Relaxed structures from a DFT study of the reaction O-H* + MoO2Cl2 → O-MoO2Cl* + HCl (first ligand exchange) on hydroxylated MgO(111), with 13.1 bridging OH per nm²

They can include metastable forms and reference structures, such as a clean host or a free molecule. Learned potentials proposed many of the starting structures, and made any amorphous part.

A slab (Cl2H24Mg36MoO50), relaxed in r2SCAN+rVV10 with the first 36 atoms held:
113
Lattice="10.2758 0 0 -5.1379 8.8991 0 0 0 27.5" pbc="T T F"
H 0.854 1.482 6
H 5.992 1.482 6
H 3.423 2.966 6
H 8.561 2.966 6
H 0.854 4.449 6
H 5.992 4.449 6
H -1.714 5.932 6
H 3.423 5.932 6
H 0.854 7.415 6
H 5.992 7.415 6
H -1.715 8.898 6
H 3.424 8.898 6
O 0.855 1.48 6.954
O 5.993 1.48 6.954
O 3.424 2.963 6.954
O 8.562 2.963 6.954
O 0.855 4.446 6.954
O 5.993 4.446 6.954
O -1.714 5.929 6.954
O 3.424 5.929 6.954
O 0.855 7.412 6.954
O 5.993 7.412 6.954
O -1.714 8.896 6.954
O 3.424 8.896 6.954
Mg 2.567 1.48 8.017
Mg 7.705 1.48 8.017
Mg -0.002 2.963 8.017
Mg 5.136 2.963 8.017
Mg 2.567 4.446 8.017
Mg 7.705 4.446 8.017
Mg -0.002 5.93 8.017
Mg 5.136 5.93 8.017
Mg -2.57 7.413 8.017
Mg 2.567 7.413 8.017
Mg -0.002 8.896 8.017
Mg 5.136 8.896 8.017
O 4.28 1.48 9.236
O 9.418 1.48 9.234
O 1.712 2.963 9.235
O 6.849 2.963 9.234
O -0.857 4.446 9.234
O 4.28 4.447 9.234
O 1.711 5.929 9.234
O 6.85 5.929 9.234
O -0.858 7.413 9.235
O 4.281 7.413 9.234
O -3.425 8.897 9.234
O 1.71 8.895 9.233
Mg 3.423 5.929 10.449
Mg -4.28 7.415 10.449
Mg 3.423 8.897 10.45
Mg 3.425 -0.001 10.453
Mg 0.855 1.48 10.453
Mg 5.993 1.478 10.452
Mg 3.425 2.964 10.453
Mg 8.563 2.963 10.451
Mg 0.853 4.446 10.453
Mg 5.992 4.447 10.45
Mg -1.713 5.928 10.452
Mg 0.855 7.413 10.452
O 5.139 0 11.662
O 2.568 1.482 11.662
O 7.708 1.477 11.654
O -0.002 2.964 11.662
O 5.136 2.966 11.657
O 2.568 4.448 11.661
O 7.706 4.447 11.659
O -0.004 5.928 11.658
O 5.137 5.93 11.657
O -2.57 7.414 11.659
O 2.565 7.413 11.655
O -5.135 8.897 11.653
Mg 6.852 -0.001 12.9
Mg 4.283 1.482 12.893
Mg 9.419 1.48 12.887
Mg 1.712 2.964 12.889
Mg 6.851 2.964 12.871
Mg -0.859 4.444 12.897
Mg 4.282 4.451 12.895
Mg -3.425 5.931 12.888
Mg 1.714 5.93 12.884
Mg -0.856 7.415 12.878
Mg 4.281 7.415 12.868
Mg -3.426 8.897 12.892
O 8.571 0 13.934
O 0.856 1.482 13.941
O 5.993 1.487 13.94
O 3.425 2.966 13.943
O 8.556 2.963 13.943
O 5.998 4.446 13.941
O 0.856 4.45 13.943
O -1.71 5.936 13.942
O 3.426 5.938 13.941
O 0.858 7.409 13.94
O 5.989 7.413 13.939
O -1.712 8.895 13.939
H 3.457 0.002 14.893
H 0.829 1.471 14.895
H 6.084 1.589 14.884
H 8.489 2.869 14.891
H 3.432 2.978 14.897
H 0.847 4.436 14.897
H 5.998 4.426 14.895
H -1.741 5.915 14.895
H 3.406 6.022 14.892
H 0.747 7.317 14.883
H 5.957 7.4 14.893
H 3.489 8.769 14.878
O 7.146 1.523 16.834
O 3.016 7.871 16.815
Cl -0.213 8.063 17.224
Mo 1.874 8.89 17.522
Cl 7.413 0.131 19.735

A slab (Cl2H24Mg36MoO50, net moment 0.4 μB), relaxed in r2SCAN+rVV10 with the first 36 atoms held:
113
Lattice="10.2758 0 0 -5.1379 8.8991 0 0 0 27.5" pbc="T T F"
H 0.854 1.482 6
H 5.992 1.482 6
H 3.423 2.966 6
H 8.561 2.966 6
H 0.854 4.449 6
H 5.992 4.449 6
H -1.714 5.932 6
H 3.423 5.932 6
H 0.854 7.415 6
H 5.992 7.415 6
H -1.715 8.898 6
H 3.424 8.898 6
O 0.855 1.48 6.954
O 5.993 1.48 6.954
O 3.424 2.963 6.954
O 8.562 2.963 6.954
O 0.855 4.446 6.954
O 5.993 4.446 6.954
O -1.714 5.929 6.954
O 3.424 5.929 6.954
O 0.855 7.412 6.954
O 5.993 7.412 6.954
O -1.714 8.896 6.954
O 3.424 8.896 6.954
Mg 2.567 1.48 8.017
Mg 7.705 1.48 8.017
Mg -0.002 2.963 8.017
Mg 5.136 2.963 8.017
Mg 2.567 4.446 8.017
Mg 7.705 4.446 8.017
Mg -0.002 5.93 8.017
Mg 5.136 5.93 8.017
Mg -2.57 7.413 8.017
Mg 2.567 7.413 8.017
Mg -0.002 8.896 8.017
Mg 5.136 8.896 8.017
O 4.281 1.48 9.235
O 9.42 1.481 9.233
O 1.712 2.964 9.236
O 6.85 2.964 9.234
O -0.857 4.447 9.234
O 4.28 4.448 9.234
O 1.712 5.93 9.235
O 6.85 5.931 9.235
O -0.857 7.414 9.236
O 4.281 7.413 9.234
O -3.425 8.897 9.234
O 1.711 8.897 9.233
Mg 5.993 4.449 10.45
Mg 3.425 5.93 10.45
Mg 3.426 -0.001 10.453
Mg 8.563 -0.001 10.451
Mg 0.857 1.481 10.453
Mg 5.995 1.48 10.451
Mg -1.71 2.965 10.45
Mg 3.426 2.966 10.453
Mg 0.855 4.448 10.454
Mg -1.712 5.93 10.453
Mg -4.28 7.415 10.451
Mg 0.858 7.415 10.453
O 0.004 0 11.654
O 5.143 0.001 11.661
O 2.571 1.483 11.659
O 7.711 1.48 11.653
O 0.001 2.966 11.661
O 5.138 2.968 11.653
O -2.567 4.449 11.657
O 2.572 4.45 11.661
O 0 5.93 11.659
O 5.14 5.932 11.658
O -2.567 7.415 11.659
O 2.568 7.415 11.654
Mg 1.716 0.001 12.894
Mg 6.856 0.002 12.901
Mg -0.855 1.484 12.893
Mg 4.286 1.486 12.89
Mg 1.716 2.967 12.89
Mg 6.855 2.966 12.869
Mg -0.856 4.447 12.899
Mg 4.284 4.454 12.898
Mg -3.423 5.933 12.891
Mg 1.717 5.933 12.887
Mg -0.854 7.418 12.885
Mg 4.284 7.419 12.874
O 3.428 0.001 13.936
O 8.572 0.002 13.934
O 0.86 1.486 13.941
O 5.994 1.489 13.936
O 3.428 2.968 13.942
O 8.559 2.966 13.942
O 6.001 4.445 13.939
O 0.861 4.453 13.942
O -1.709 5.938 13.943
O 3.429 5.942 13.942
O 0.861 7.413 13.94
O 5.992 7.416 13.939
H 3.482 0.009 14.889
H 0.845 1.475 14.895
H 6.075 1.632 14.876
H 8.481 2.882 14.891
H 3.45 2.956 14.896
H 0.861 4.414 14.895
H 6.019 4.434 14.893
H -1.718 5.925 14.897
H 3.414 6.013 14.894
H 0.804 7.34 14.889
H 5.97 7.416 14.893
H 3.476 8.781 14.88
O 7.151 1.717 16.817
O 2.942 8.021 16.823
Cl -0.281 8.329 17.202
Mo 6.969 0.189 17.513
Cl 7.349 0.328 19.732

A slab (ClH23Mg36MoO50), relaxed in r2SCAN+rVV10 with the first 36 atoms held:
111
Lattice="10.2758 0 0 -5.1379 8.8991 0 0 0 27.5" pbc="T T F"
H 0.854 1.482 6
H 5.992 1.482 6
H 3.423 2.966 6
H 8.561 2.966 6
H 0.854 4.449 6
H 5.992 4.449 6
H -1.714 5.932 6
H 3.423 5.932 6
H 0.854 7.415 6
H 5.992 7.415 6
H -1.715 8.898 6
H 3.424 8.898 6
O 0.855 1.48 6.954
O 5.993 1.48 6.954
O 3.424 2.963 6.954
O 8.562 2.963 6.954
O 0.855 4.446 6.954
O 5.993 4.446 6.954
O -1.714 5.929 6.954
O 3.424 5.929 6.954
O 0.855 7.412 6.954
O 5.993 7.412 6.954
O -1.714 8.896 6.954
O 3.424 8.896 6.954
Mg 2.567 1.48 8.017
Mg 7.705 1.48 8.017
Mg -0.002 2.963 8.017
Mg 5.136 2.963 8.017
Mg 2.567 4.446 8.017
Mg 7.705 4.446 8.017
Mg -0.002 5.93 8.017
Mg 5.136 5.93 8.017
Mg -2.57 7.413 8.017
Mg 2.567 7.413 8.017
Mg -0.002 8.896 8.017
Mg 5.136 8.896 8.017
O 1.713 0 9.238
O 4.281 1.477 9.234
O 9.419 1.48 9.236
O 1.71 2.962 9.234
O 6.848 2.962 9.235
O -0.861 4.447 9.236
O 4.279 4.447 9.23
O 1.71 5.931 9.234
O 6.848 5.931 9.235
O -0.857 7.413 9.236
O 4.28 7.416 9.234
O 1.713 8.893 9.238
Mg 3.42 2.945 10.421
Mg 0.841 4.447 10.44
Mg 6.003 4.447 10.431
Mg 3.42 5.948 10.421
Mg 8.565 0.002 10.462
Mg 0.851 1.474 10.456
Mg 5.997 1.471 10.453
Mg 8.564 2.961 10.457
Mg -1.712 5.932 10.457
Mg -4.279 7.422 10.453
Mg 0.851 7.419 10.456
Mg -1.711 8.892 10.462
O 5.123 2.964 11.646
O 2.566 4.447 11.633
O 5.123 5.929 11.646
O 0.005 -0.001 11.667
O 2.578 1.493 11.676
O 7.709 1.479 11.658
O 0 2.966 11.66
O 7.691 4.447 11.668
O -0.001 5.927 11.66
O -2.567 7.414 11.658
O 2.578 7.4 11.676
O 0.005 8.894 11.667
Mg 4.244 4.446 12.718
Mg 1.714 2.969 12.845
Mg 1.714 5.924 12.844
Mg 6.858 0.004 12.92
Mg -0.848 1.486 12.91
Mg 4.3 1.475 12.903
Mg 6.851 2.956 12.871
Mg -0.845 4.447 12.922
Mg -3.424 5.937 12.871
Mg -0.848 7.407 12.91
Mg 4.3 7.418 12.903
Mg -3.418 8.889 12.92
O 6.007 1.492 13.933
O 8.545 2.973 13.944
O 0.909 4.447 13.915
O -1.731 5.92 13.944
O -4.268 7.402 13.933
O 3.445 0.008 13.951
O 0.903 1.515 13.951
O 5.873 4.447 13.956
O 0.903 7.377 13.951
O 3.445 8.885 13.951
O 3.545 3.035 14.051
O 3.547 5.858 14.052
H 2.986 2.832 14.808
H 2.984 6.06 14.807
H 0.81 1.485 14.902
H 5.952 1.652 14.878
H 8.461 2.978 14.897
H 1.012 4.447 14.868
H -1.815 5.916 14.897
H 5.952 7.242 14.878
H 0.81 7.408 14.902
H -1.703 8.898 14.907
H 3.435 8.894 14.907
Mo 4.953 4.448 15.552
O 5.588 3.086 16.349
O 5.591 5.809 16.35
Cl 2.784 4.449 16.643

A slab (ClH23Mg36MoO50), relaxed in r2SCAN+rVV10 with the first 36 atoms held:
111
Lattice="10.2758 0 0 -5.1379 8.8991 0 0 0 27.5" pbc="T T F"
H 0.854 1.482 6
H 5.992 1.482 6
H 3.423 2.966 6
H 8.561 2.966 6
H 0.854 4.449 6
H 5.992 4.449 6
H -1.714 5.932 6
H 3.423 5.932 6
H 0.854 7.415 6
H 5.992 7.415 6
H -1.715 8.898 6
H 3.424 8.898 6
O 0.855 1.48 6.954
O 5.993 1.48 6.954
O 3.424 2.963 6.954
O 8.562 2.963 6.954
O 0.855 4.446 6.954
O 5.993 4.446 6.954
O -1.714 5.929 6.954
O 3.424 5.929 6.954
O 0.855 7.412 6.954
O 5.993 7.412 6.954
O -1.714 8.896 6.954
O 3.424 8.896 6.954
Mg 2.567 1.48 8.017
Mg 7.705 1.48 8.017
Mg -0.002 2.963 8.017
Mg 5.136 2.963 8.017
Mg 2.567 4.446 8.017
Mg 7.705 4.446 8.017
Mg -0.002 5.93 8.017
Mg 5.136 5.93 8.017
Mg -2.57 7.413 8.017
Mg 2.567 7.413 8.017
Mg -0.002 8.896 8.017
Mg 5.136 8.896 8.017
O 4.281 1.48 9.232
O 9.419 1.48 9.233
O 1.713 2.966 9.236
O 6.849 2.962 9.232
O -0.858 4.447 9.232
O 4.28 4.447 9.236
O 1.712 5.931 9.237
O 6.846 5.93 9.236
O -0.858 7.412 9.233
O 4.279 7.413 9.237
O -3.427 8.897 9.232
O 1.713 8.892 9.238
Mg 8.562 0.004 10.446
Mg 3.424 2.957 10.444
Mg 0.849 4.443 10.444
Mg 5.998 4.443 10.444
Mg 3.424 5.93 10.443
Mg -4.277 7.416 10.444
Mg 0.849 7.416 10.446
Mg 0.856 1.48 10.45
Mg 5.993 1.48 10.452
Mg 8.561 2.964 10.452
Mg -1.715 5.929 10.45
Mg -1.714 8.897 10.452
O 2.569 1.481 11.655
O 7.706 1.479 11.657
O 0 2.965 11.655
O 5.137 2.962 11.651
O 7.704 4.446 11.655
O 2.576 4.462 11.669
O -0.004 5.928 11.652
O 5.119 5.93 11.669
O -2.572 7.413 11.655
O 2.576 7.399 11.682
O -5.137 8.897 11.653
O -0.001 8.895 11.657
Mg 4.298 4.416 12.84
Mg 1.673 5.925 12.847
Mg 4.304 7.444 12.847
Mg 6.846 0.002 12.887
Mg -0.857 1.483 12.886
Mg 4.278 1.481 12.896
Mg 1.71 2.958 12.879
Mg 6.85 2.966 12.896
Mg -0.857 4.442 12.897
Mg -3.422 5.928 12.878
Mg -0.861 7.414 12.886
Mg -3.423 8.894 12.896
O 0.857 1.482 13.936
O 5.995 1.476 13.941
O 3.426 2.986 13.927
O 8.562 2.959 13.944
O 0.872 4.455 13.933
O 5.973 4.456 13.927
O -1.717 5.929 13.936
O 0.868 7.398 13.931
O 5.978 7.403 13.933
O -1.71 8.894 13.944
O 3.43 8.877 13.932
O 3.416 5.944 14.104
H 3.402 0.006 14.898
H 8.516 0.09 14.879
H 0.858 1.476 14.891
H 5.972 1.513 14.895
H -1.713 2.983 14.899
H 3.342 3.01 14.88
H 0.939 4.369 14.884
H 5.995 4.538 14.88
H -1.714 5.926 14.891
H 6.014 7.298 14.883
H 0.796 7.496 14.879
Mo 3.427 5.929 15.894
O 2.668 4.501 16.426
O 5.045 5.889 16.422
Cl 2.388 7.713 16.91

A slab (ClH23Mg36MoO50), relaxed in r2SCAN+rVV10 with the first 36 atoms held:
111
Lattice="10.2758 0 0 -5.1379 8.8991 0 0 0 27.5" pbc="T T F"
H 0.854 1.482 6
H 5.992 1.482 6
H 3.423 2.966 6
H 8.561 2.966 6
H 0.854 4.449 6
H 5.992 4.449 6
H -1.714 5.932 6
H 3.423 5.932 6
H 0.854 7.415 6
H 5.992 7.415 6
H -1.714 8.898 6
H 3.424 8.898 6
O 0.855 1.48 6.954
O 5.993 1.48 6.954
O 3.424 2.963 6.954
O 8.562 2.963 6.954
O 0.855 4.446 6.954
O 5.993 4.446 6.954
O -1.714 5.929 6.954
O 3.424 5.929 6.954
O 0.855 7.412 6.954
O 5.993 7.412 6.954
O -1.714 8.896 6.954
O 3.424 8.896 6.954
Mg 2.567 1.48 8.016
Mg 7.705 1.48 8.016
Mg -0.002 2.963 8.016
Mg 5.136 2.963 8.016
Mg 2.567 4.446 8.016
Mg 7.705 4.446 8.016
Mg -0.002 5.93 8.016
Mg 5.136 5.93 8.016
Mg -2.57 7.413 8.016
Mg 2.567 7.413 8.016
Mg -0.002 8.896 8.016
Mg 5.136 8.896 8.016
O 4.281 1.479 9.235
O 9.418 1.479 9.238
O 1.71 2.963 9.235
O 6.85 2.962 9.233
O -0.858 4.445 9.235
O 4.28 4.448 9.234
O 1.71 5.93 9.233
O 6.847 5.931 9.234
O -0.857 7.414 9.235
O 4.279 7.414 9.234
O -3.427 8.897 9.233
O 1.711 8.895 9.238
Mg 3.418 2.952 10.44
Mg 0.849 4.44 10.45
Mg 5.995 4.442 10.435
Mg -1.703 5.928 10.44
Mg 3.419 5.935 10.431
Mg 5.99 7.42 10.431
Mg 8.557 0.004 10.456
Mg 0.851 1.483 10.455
Mg 5.996 1.478 10.46
Mg 8.562 2.959 10.459
Mg 0.854 7.417 10.455
Mg -1.706 8.897 10.45
O 5.139 2.97 11.649
O 7.697 4.447 11.649
O 2.565 4.452 11.647
O -2.574 7.417 11.647
O 2.569 1.478 11.656
O 7.704 1.482 11.667
O -0.002 2.96 11.672
O -0.001 5.928 11.656
O 5.129 5.942 11.664
O 2.569 7.4 11.664
O -5.13 8.889 11.663
O 0.002 8.894 11.672
Mg 4.243 4.413 12.801
Mg -3.38 5.945 12.803
Mg 1.712 5.912 12.848
Mg -3.413 8.886 12.848
Mg 6.851 0.013 12.922
Mg 4.274 1.473 12.909
Mg 9.403 1.487 12.921
Mg 1.709 2.937 12.91
Mg 6.835 2.987 12.893
Mg -0.849 4.447 12.909
Mg -0.834 7.402 12.91
Mg 4.273 7.427 12.852
O 5.985 1.514 13.948
O 3.428 2.967 13.918
O 8.535 2.986 13.948
O 0.887 4.447 13.936
O -1.72 5.927 13.919
O -1.731 8.868 13.937
O 3.434 8.877 13.929
O 0.854 1.416 13.952
O 5.918 4.574 13.963
O 0.911 7.381 13.953
O 3.55 5.904 14.06
O 5.954 7.294 14.057
H 3.013 6.211 14.799
H -4.308 7.906 14.8
H 0.883 1.52 14.903
H 5.975 1.578 14.902
H 8.483 3.029 14.902
H 3.546 3.13 14.858
H 0.87 4.467 14.892
H -1.925 5.905 14.857
H 0.805 7.406 14.903
H 3.507 8.756 14.879
H -1.739 8.896 14.892
Mo 5.416 5.437 15.522
O 4.543 4.221 16.332
O 6.907 5.596 16.329
Cl 4.329 7.318 16.631

A slab (ClH23Mg36MoO50), relaxed in r2SCAN+rVV10 with the first 36 atoms held:
111
Lattice="10.2758 0 0 -5.1379 8.8991 0 0 0 27.5" pbc="T T F"
H 0.854 1.482 6
H 5.992 1.482 6
H 3.423 2.966 6
H 8.561 2.966 6
H 0.854 4.449 6
H 5.992 4.449 6
H -1.714 5.932 6
H 3.423 5.932 6
H 0.854 7.415 6
H 5.992 7.415 6
H -1.714 8.898 6
H 3.424 8.898 6
O 0.855 1.48 6.954
O 5.993 1.48 6.954
O 3.424 2.963 6.954
O 8.562 2.963 6.954
O 0.855 4.446 6.954
O 5.993 4.446 6.954
O -1.714 5.929 6.954
O 3.424 5.929 6.954
O 0.855 7.412 6.954
O 5.993 7.412 6.954
O -1.714 8.896 6.954
O 3.424 8.896 6.954
Mg 2.567 1.48 8.016
Mg 7.705 1.48 8.016
Mg -0.002 2.963 8.016
Mg 5.136 2.963 8.016
Mg 2.567 4.446 8.016
Mg 7.705 4.446 8.016
Mg -0.002 5.93 8.016
Mg 5.136 5.93 8.016
Mg -2.57 7.413 8.016
Mg 2.567 7.413 8.016
Mg -0.002 8.896 8.016
Mg 5.136 8.896 8.016
O 4.28 1.48 9.233
O 9.418 1.481 9.232
O 1.713 2.967 9.238
O 6.849 2.963 9.232
O -0.859 4.447 9.233
O 4.278 4.446 9.237
O 1.711 5.929 9.237
O 6.845 5.93 9.236
O -0.859 7.412 9.232
O 4.279 7.412 9.236
O -3.427 8.897 9.232
O 1.713 8.893 9.236
Mg 8.562 0.004 10.444
Mg 5.994 1.48 10.45
Mg 3.423 2.957 10.446
Mg 0.848 4.443 10.446
Mg 5.998 4.443 10.444
Mg -1.715 5.931 10.45
Mg 3.423 5.929 10.443
Mg -4.278 7.416 10.443
Mg 0.849 7.416 10.444
Mg 0.855 1.48 10.452
Mg 8.561 2.962 10.452
Mg -1.715 8.896 10.452
O 2.567 1.481 11.656
O 7.706 1.479 11.656
O -0.001 2.964 11.657
O 5.139 2.963 11.652
O 7.703 4.447 11.655
O 2.575 4.461 11.682
O -0.004 5.931 11.653
O 5.118 5.928 11.67
O -2.572 7.413 11.655
O 2.576 7.397 11.669
O 0 8.895 11.654
O 5.137 8.898 11.651
Mg 4.303 4.415 12.847
Mg 1.672 5.935 12.847
Mg 4.298 7.443 12.839
Mg 6.848 0.001 12.878
Mg 4.281 1.477 12.886
Mg 9.415 1.479 12.896
Mg 1.708 2.958 12.886
Mg 6.852 2.966 12.896
Mg -0.861 4.446 12.886
Mg -3.423 5.931 12.878
Mg -0.858 7.417 12.896
Mg -3.426 8.894 12.896
O 3.423 0.002 13.944
O 0.857 1.484 13.941
O 5.994 1.478 13.937
O -1.711 2.966 13.945
O 3.43 2.982 13.93
O 0.869 4.461 13.933
O 5.976 4.457 13.934
O -1.717 5.93 13.937
O 0.87 7.405 13.932
O 5.972 7.404 13.926
O 3.425 8.873 13.927
O 3.415 5.916 14.105
H 0.838 1.45 14.895
H 5.996 1.482 14.891
H 3.381 2.87 14.877
H 8.542 2.956 14.899
H 0.795 4.36 14.88
H 6.022 4.554 14.884
H -1.713 5.934 14.891
H 5.992 7.32 14.879
H 0.941 7.489 14.882
H -1.712 8.874 14.898
H 3.344 8.854 14.88
Mo 3.42 5.936 15.895
O 5.035 6.015 16.429
O 2.626 7.347 16.42
Cl 2.419 4.131 16.912
